Relaxed surfaces of Si5N4O4 (Pmc21)

Miller indices refer to the conventional cell with roughly a = 11.5 Å, b = 5.5 Å, c = 4.9 Å. A slab's termination, or an adsorbate's site, needn't be the most stable one. Unless it was free, the lattice is the bulk crystal's, which may come from another functional.

A (010) slab (16 N, 16 O and 20 Si atoms), relaxed in r2SCAN:
52
Lattice="4.8752 0 0 0 11.5251 0 0 0 23.4408" pbc="T T F"
N 4.206 2.513 6.887
O 1.365 4.435 6.943
O 1.365 7.09 6.943
N 4.206 9.012 6.887
Si 0.818 2.955 7.274
Si 0.818 8.57 7.274
O 3.554 0 7.827
Si 1.088 5.763 7.838
Si 3.486 1.6 8.085
Si 3.486 9.925 8.085
N 1.811 2.053 8.304
N 1.811 9.472 8.304
O 4.443 5.763 8.374
O 1.992 5.763 9.167
N 4.235 1.912 9.661
Si 3.513 5.763 9.706
N 4.235 9.613 9.661
Si 1.04 1.573 9.801
Si 1.04 9.952 9.801
O 1.332 0 10.066
O 3.767 4.446 10.592
O 3.767 7.079 10.592
Si 3.491 2.863 10.889
Si 3.491 8.662 10.889
N 1.808 2.506 11.036
N 1.808 9.02 11.036
N 4.245 2.506 12.404
N 4.245 9.02 12.404
Si 1.054 2.863 12.552
Si 1.054 8.662 12.552
O 1.33 4.446 12.849
O 1.33 7.079 12.849
O 3.77 0 13.375
Si 3.477 1.573 13.639
Si 3.477 9.952 13.639
Si 1.076 5.763 13.735
N 1.797 1.912 13.779
N 1.797 9.613 13.779
O 4.43 5.763 14.274
N 4.249 2.053 15.137
O 2.006 5.763 15.067
N 4.249 9.472 15.137
Si 1.048 1.6 15.356
Si 1.048 9.925 15.356
O 1.117 0 15.614
Si 3.526 5.763 15.603
Si 3.255 2.955 16.167
Si 3.255 8.57 16.167
O 3.802 4.435 16.497
O 3.802 7.09 16.497
N 1.768 2.513 16.554
N 1.768 9.012 16.554

A (100) slab (8 N, 8 O and 10 Si atoms), relaxed in r2SCAN:
26
Lattice="4.8752 0 0 0 5.543 0 0 0 25.2451" pbc="T T F"
O 0.027 2.79 5.688
Si 0.038 2.777 7.187
O 3.956 1.888 8.169
O 1.012 3.649 8.174
Si 3.604 1.886 9.767
Si 1.104 3.473 9.801
N 1.921 1.97 10.098
N 4.363 3.312 10.372
N 4.35 0.55 10.556
N 1.92 4.751 10.605
Si 1.137 0.709 10.973
Si 3.572 4.643 11.083
O 1.303 1.012 12.554
O 3.741 4.531 12.691
Si 1.134 0.9 14.162
Si 3.574 4.834 14.272
N 4.358 0.792 14.64
N 1.912 4.993 14.689
N 1.926 2.231 14.873
N 4.359 3.573 15.147
Si 3.542 2.07 15.444
Si 1.167 3.657 15.478
O 3.449 1.894 17.071
O 1.518 3.655 17.076
Si 2.476 2.766 18.058
O 2.464 2.753 19.557
